Relaxed structures: Pnma BeAl2O4(101) on P63/mmc WSe2(0001)

1 cell of BeAl2O4(101) on 6 of WSe2(0001), with [010] along [1-100]; the film is strained by +4.7% and −4.5% in the plane and +0.4% along its normal. The learned potential PET-MAD placed the film on the substrate, for up to three pairs of terminations. DFT then relaxed up to 6 Å on each side of the interface, with the rest of the substrate held and the rest of the film rigid, and the same atoms of each slab alone.

The interface (40 Al, 20 Be, 80 O, 48 Se and 24 W atoms), relaxed in r2SCAN+rVV10:
212
Lattice="0 5.7146 0 -9.8979 0 0 0 0 60.48" pbc="T T F"
Se -8.242 0.946 7.52
Se -4.942 0.946 7.52
Se -1.643 0.946 7.52
Se -9.892 3.803 7.52
Se -6.592 3.803 7.52
Se -3.293 3.803 7.52
W -9.894 1.898 9.183
W -6.595 1.898 9.183
W -3.296 1.898 9.183
W -8.245 4.755 9.183
W -4.945 4.755 9.183
W -1.646 4.755 9.183
Se -8.245 0.945 10.844
Se -4.945 0.945 10.844
Se -1.646 0.945 10.844
Se -9.894 3.803 10.844
Se -6.595 3.803 10.844
Se -3.296 3.803 10.844
Se -6.599 1.905 14.159
Se -3.299 1.905 14.159
Se 0 1.905 14.159
Se -8.248 4.762 14.159
Se -4.949 4.762 14.159
Se -1.65 4.762 14.159
W -8.248 0.952 15.826
W -4.949 0.952 15.826
W -1.65 0.952 15.826
W -6.599 3.81 15.826
W -3.299 3.81 15.826
W 0 3.81 15.826
Se -6.599 1.905 17.492
Se -3.299 1.905 17.492
Se 0 1.905 17.492
Se -8.248 4.762 17.492
Se -4.949 4.762 17.492
Se -1.65 4.762 17.492
Se -8.248 0.952 20.701
Se -4.949 0.952 20.701
Se -1.65 0.952 20.701
Se -6.599 3.81 20.701
Se -3.299 3.81 20.701
Se 0 3.81 20.701
W -6.599 1.905 22.367
W -3.299 1.905 22.367
W 0 1.905 22.367
W -8.248 4.762 22.367
W -4.949 4.762 22.367
W -1.65 4.762 22.367
Se -8.248 0.952 24.034
Se -4.949 0.952 24.034
Se -1.65 0.952 24.034
Se -6.599 3.81 24.034
Se -3.299 3.81 24.034
Se 0 3.81 24.034
Se -1.645 2.851 27.246
Se -8.239 2.847 27.259
Se -4.947 2.85 27.268
Se -9.892 5.709 27.283
Se -6.593 5.71 27.26
Se -3.301 5.704 27.259
W -6.6 1.894 28.933
W -3.281 1.897 28.918
W -0.001 1.928 28.927
W -8.222 4.738 28.924
W -1.666 4.738 28.922
W -4.948 4.76 28.928
Se -9.891 5.709 30.538
Se -8.242 2.848 30.614
Se -4.931 2.848 30.581
Se -1.653 2.855 30.601
Se -6.595 5.706 30.595
Se -3.301 5.709 30.596
Be -0.527 5.696 32.832
O -1.38 1.212 33.208
O -1.379 4.469 33.214
Be -3.975 2.841 33.644
O -5.527 2.84 33.655
O -5.907 5.698 33.667
O -9.254 5.698 33.943
Al -2.585 5.697 33.955
Al -7.572 5.698 34.192
O -3.627 1.461 34.381
O -9.207 2.841 34.428
O -3.627 4.22 34.381
Al -5.422 1.409 34.804
Al -0.456 1.486 34.797
Al -0.455 4.197 34.8
Al -5.422 4.272 34.804
O -7.203 1.301 35.386
O -7.203 4.38 35.385
O -1.495 5.699 35.437
O -1.515 2.841 35.642
Al -8.177 2.841 35.974
O -5.03 2.84 36.114
Al -3.213 2.841 36.164
O -5.243 5.697 36.182
Be -6.823 5.697 36.376
O -9.517 1.503 36.581
O -9.518 4.179 36.582
Be -2.165 5.699 36.834
Be -0.497 2.841 36.992
O -3.087 1.305 37.236
O -3.086 4.377 37.236
O -7.313 2.841 37.628
Be -5.67 2.84 37.553
Al -9.39 5.699 37.742
O -7.518 5.696 37.735
Al -4.478 5.697 37.856
O -1.228 5.698 38.177
O -1.116 2.841 38.438
O -5.399 1.521 38.535
O -5.396 4.158 38.537
Al -7.194 1.41 38.925
Al -2.244 1.413 38.928
Al -7.194 4.269 38.926
Al -2.245 4.27 38.927
O -8.989 1.303 39.314
O -8.993 4.378 39.316
O -3.37 5.698 39.415
O -3.262 2.842 39.677
Al -0.002 2.839 39.993
O -6.863 2.842 40.138
Al -5.006 2.841 40.085
O -7.079 5.7 40.215
Be -8.725 5.691 40.279
O -1.39 1.509 40.611
O -1.388 4.169 40.611
Be -4.014 5.701 40.83
Be -2.268 2.837 41.033
O -4.893 1.314 41.256
O -4.894 4.369 41.253
O -9.102 2.836 41.648
Be -7.457 2.845 41.581
O -9.321 5.695 41.721
Al -1.28 5.696 41.78
Al -6.282 5.696 41.872
O -3.023 5.698 42.187
O -2.912 2.841 42.448
O -7.194 1.521 42.545
O -7.192 4.158 42.547
Al -8.99 1.41 42.936
Al -4.04 1.413 42.938
Al -8.99 4.269 42.936
Al -4.04 4.27 42.938
O -0.886 1.303 43.324
O -0.89 4.378 43.326
O -5.166 5.698 43.425
O -5.058 2.842 43.687
Al -1.798 2.839 44.003
O -8.659 2.842 44.148
Al -6.802 2.841 44.095
O -8.874 5.7 44.226
Be -0.623 5.691 44.29
O -3.186 1.509 44.622
O -3.183 4.169 44.621
Be -5.81 5.701 44.84
Be -4.064 2.837 45.044
O -6.689 1.314 45.266
O -6.69 4.369 45.263
Be -9.253 2.845 45.591
O -1 2.836 45.659
O -1.219 5.695 45.732
Al -3.076 5.696 45.791
Al -8.078 5.696 45.882
O -4.819 5.698 46.198
O -4.708 2.841 46.459
O -8.99 1.521 46.555
O -8.988 4.158 46.558
Al -5.835 1.413 46.948
Al -0.888 1.41 46.946
Al -5.836 4.27 46.948
Al -0.887 4.269 46.947
O -2.682 1.303 47.335
O -2.686 4.378 47.336
O -6.962 5.698 47.436
O -6.854 2.842 47.698
Al -3.604 2.839 48.021
Al -8.592 2.839 48.132
O -0.565 2.84 48.134
O -0.766 5.697 48.239
Be -2.409 5.698 48.317
O -4.995 1.519 48.636
O -4.995 4.16 48.636
Be -7.585 5.699 48.876
Be -5.916 2.84 49.036
O -8.464 1.321 49.285
O -8.463 4.361 49.286
Be -1.261 2.842 49.494
O -2.837 2.841 49.688
Al -4.859 5.694 49.71
O -3.041 5.699 49.759
Al -9.802 5.697 49.893
O -6.565 5.698 50.219
O -6.598 2.841 50.432
O -0.875 1.523 50.484
O -0.874 4.16 50.484
Al -7.622 1.333 51.066
Al -2.655 1.413 51.078
Al -2.654 4.273 51.079
Al -7.622 4.351 51.066
O -8.77 5.699 51.436
O -4.457 1.369 51.468
O -4.459 4.321 51.463
Al -0.508 2.841 51.675
Al -5.488 2.844 51.891
O -8.727 2.842 51.964
O -2.167 2.843 52.208
Be -4.124 5.702 52.212
O -2.578 5.7 52.235
O -6.689 1.611 52.663
O -6.688 4.073 52.665
Be -7.511 2.842 52.977

The strained slab of Pnma BeAl2O4(101) alone (40 Al, 20 Be and 80 O atoms), relaxed in r2SCAN+rVV10:
140
Lattice="0 5.7146 0 -9.8979 0 0 0 0 33.6" pbc="T T F"
Be -0.561 5.697 6.755
O -1.388 1.211 7.071
O -1.387 4.469 7.071
O -5.493 2.84 7.5
Be -3.951 2.84 7.519
O -5.905 5.698 7.524
O -9.246 5.697 7.774
Al -2.589 5.697 7.841
Al -7.566 5.697 8.046
O -3.616 1.461 8.271
O -9.208 2.84 8.296
O -3.617 4.22 8.27
Al -5.421 1.411 8.654
Al -0.458 1.493 8.664
Al -0.458 4.188 8.664
Al -5.421 4.269 8.654
O -7.203 1.302 9.242
O -7.203 4.378 9.241
O -1.481 5.698 9.305
O -1.515 2.84 9.51
Al -8.173 2.84 9.837
O -5.037 2.84 9.975
Al -3.219 2.84 10.024
O -5.244 5.697 10.043
Be -6.82 5.697 10.234
O -9.515 1.502 10.445
O -9.515 4.178 10.446
Be -2.162 5.697 10.7
Be -0.494 2.84 10.857
O -3.083 1.304 11.101
O -3.084 4.376 11.101
Be -5.67 2.839 11.415
O -7.313 2.84 11.492
Al -9.387 5.698 11.605
O -7.516 5.696 11.596
Al -4.477 5.697 11.715
O -1.226 5.697 12.04
O -1.114 2.841 12.301
O -5.396 1.52 12.398
O -5.394 4.157 12.4
Al -7.192 1.409 12.789
Al -2.242 1.413 12.791
Al -7.192 4.268 12.789
Al -2.242 4.269 12.791
O -8.986 1.302 13.177
O -8.99 4.377 13.179
O -3.368 5.698 13.278
O -3.26 2.841 13.54
Al -5.004 2.84 13.948
Al 0 2.838 13.856
O -6.861 2.841 14.001
Be -8.723 5.691 14.143
O -7.077 5.699 14.079
O -1.388 1.508 14.475
O -1.385 4.168 14.474
Be -4.012 5.7 14.693
Be -2.266 2.836 14.897
O -4.891 1.313 15.119
O -4.892 4.369 15.116
Be -7.455 2.844 15.444
O -9.1 2.835 15.512
O -9.319 5.694 15.585
Al -1.278 5.695 15.644
Al -6.28 5.696 15.735
O -3.021 5.697 16.05
O -2.91 2.841 16.311
O -7.192 1.52 16.408
O -7.19 4.157 16.411
Al -8.988 1.409 16.799
Al -4.038 1.413 16.801
Al -8.988 4.268 16.8
Al -4.038 4.269 16.801
O -0.884 1.302 17.188
O -0.888 4.377 17.189
O -5.164 5.698 17.289
O -5.056 2.841 17.551
Al -1.796 2.838 17.866
O -8.656 2.841 18.011
Al -6.8 2.84 17.959
O -8.872 5.699 18.089
Be -0.62 5.691 18.153
O -3.184 1.508 18.485
O -3.181 4.168 18.484
Be -5.808 5.7 18.704
Be -4.062 2.836 18.907
O -6.686 1.313 19.129
O -6.688 4.369 19.127
Be -9.251 2.844 19.455
O -0.998 2.835 19.522
O -1.216 5.694 19.595
Al -8.076 5.696 19.745
Al -3.074 5.695 19.654
O -4.817 5.697 20.061
O -4.706 2.841 20.322
O -8.988 1.52 20.419
O -8.985 4.157 20.421
Al -5.833 1.413 20.812
Al -0.885 1.409 20.81
Al -5.834 4.269 20.812
Al -0.885 4.268 20.81
O -2.68 1.302 21.198
O -2.684 4.377 21.2
O -6.959 5.698 21.299
O -6.852 2.841 21.561
Al -3.602 2.838 21.885
Al -8.59 2.838 21.995
O -0.562 2.839 21.998
O -0.764 5.696 22.102
Be -2.407 5.697 22.181
O -4.992 1.519 22.499
O -4.993 4.159 22.499
Be -7.583 5.698 22.739
Be -5.914 2.839 22.899
O -8.462 1.32 23.149
O -8.46 4.36 23.15
Be -1.259 2.841 23.358
O -2.835 2.84 23.551
Al -4.857 5.693 23.573
O -3.039 5.698 23.623
Al -9.8 5.697 23.756
O -6.563 5.698 24.083
O -0.873 1.522 24.347
O -6.596 2.841 24.296
O -0.872 4.159 24.347
Al -7.62 1.332 24.93
Al -2.653 1.413 24.941
Al -2.651 4.272 24.942
Al -7.62 4.35 24.93
O -4.455 1.368 25.332
O -4.457 4.32 25.326
O -8.768 5.698 25.299
Al -0.506 2.84 25.539
O -8.725 2.841 25.827
Al -5.486 2.843 25.755
O -2.165 2.842 26.071
Be -4.122 5.701 26.076
O -2.576 5.699 26.098
O -6.687 1.61 26.527
O -6.686 4.072 26.528
Be -7.509 2.841 26.84
